Relaxed crystal structures

TaVIr2Ge2 (P-4m2), relaxed in r2SCAN:
{"group": "P-4m2", "cell": {"a": 4.171, "c": 5.887}, "sites": [["Ta", "1a", 0, 0, 0], ["V", "1c", 0.5, 0.5, 0.5], ["Ge", "1b", 0.5, 0.5, 0], ["Ge", "1d", 0, 0, 0.5], ["Ir", "2g", 0, 0.5, 0.2569]]}

TaVIr2Si2 (P-4m2), relaxed in r2SCAN:
{"group": "P-4m2", "cell": {"a": 4.117, "c": 5.813}, "sites": [["Ta", "1a", 0, 0, 0], ["V", "1c", 0.5, 0.5, 0.5], ["Si", "1b", 0.5, 0.5, 0], ["Si", "1d", 0, 0, 0.5], ["Ir", "2g", 0, 0.5, 0.2582]]}

Ta3V2Ir5Ge5 (I-4m2), relaxed in r2SCAN:
{"group": "I-4m2", "cell": {"a": 4.184, "c": 29.523}, "sites": [["Ta", "2a", 0, 0, 0], ["Ta", "4e", 0, 0, 0.1989], ["V", "4e", 0, 0, 0.4007], ["Ge", "2b", 0, 0, 0.5], ["Ge", "4e", 0, 0, 0.0994], ["Ge", "4e", 0, 0, 0.3018], ["Ir", "4f", 0, 0.5, 0.051], ["Ir", "4f", 0, 0.5, 0.6476], ["Ir", "2c", 0, 0.5, 0.25]]}

TaNbVIr3Ge3 (Imm2), relaxed in r2SCAN:
{"group": "Imm2", "cell": {"a": 4.193, "b": 4.192, "c": 17.755}, "sites": [["Ta", "2a", 0, 0, 0], ["Nb", "2a", 0, 0, 0.6696], ["V", "2a", 0, 0, 0.3349], ["Ge", "2a", 0, 0, 0.4989], ["Ge", "2a", 0, 0, 0.1709], ["Ge", "2a", 0, 0, 0.8348], ["Ir", "2b", 0, 0.5, 0.0845], ["Ir", "2b", 0, 0.5, 0.7551], ["Ir", "2b", 0, 0.5, 0.415]]}

TaNb2VIr4Ge4 (Pmm2), relaxed in r2SCAN:
{"group": "Pmm2", "cell": {"a": 4.203, "b": 4.203, "c": 11.87}, "sites": [["Ta", "1a", 0, 0, 0], ["Nb", "1d", 0.5, 0.5, 0.2537], ["Nb", "1a", 0, 0, 0.5073], ["V", "1d", 0.5, 0.5, 0.7538], ["Ge", "1d", 0.5, 0.5, 0.9986], ["Ge", "1a", 0, 0, 0.2536], ["Ge", "1d", 0.5, 0.5, 0.5089], ["Ge", "1a", 0, 0, 0.7537], ["Ir", "1b", 0, 0.5, 0.126], ["Ir", "1c", 0.5, 0, 0.3808], ["Ir", "1b", 0, 0.5, 0.6347], ["Ir", "1c", 0.5, 0, 0.8733]]}

TaNb2VIr4Ge4 (I-42m), relaxed in r2SCAN:
{"group": "I-42m", "cell": {"a": 5.939, "c": 11.89}, "sites": [["V", "2a", 0, 0, 0], ["Ta", "2b", 0, 0, 0.5], ["Nb", "4d", 0, 0.5, 0.25], ["Ge", "4c", 0, 0.5, 0], ["Ge", "4e", 0, 0, 0.2508], ["Ir", "8i", 0.2451, 0.2451, 0.1228]]}

TaNb2VIr4Ge4 (Pm), relaxed in r2SCAN:
{"group": "Pm", "cell": {"a": 6.385, "b": 3.926, "c": 7.365, "beta": 89.68}, "sites": [["Ta", "1a", 0.025, 0, 0.678], ["V", "1a", 0.5325, 0, 0.8144], ["Nb", "1b", 0.4793, 0.5, 0.1804], ["Nb", "1b", 0.9736, 0.5, 0.3191], ["Ir", "1a", 0.1479, 0, 0.055], ["Ir", "1a", 0.6489, 0, 0.438], ["Ir", "1b", 0.3496, 0.5, 0.5608], ["Ir", "1b", 0.8582, 0.5, 0.9348], ["Ge", "1a", 0.7593, 0, 0.1144], ["Ge", "1a", 0.2619, 0, 0.3734], ["Ge", "1b", 0.7329, 0.5, 0.6248], ["Ge", "1b", 0.2521, 0.5, 0.8772]]}
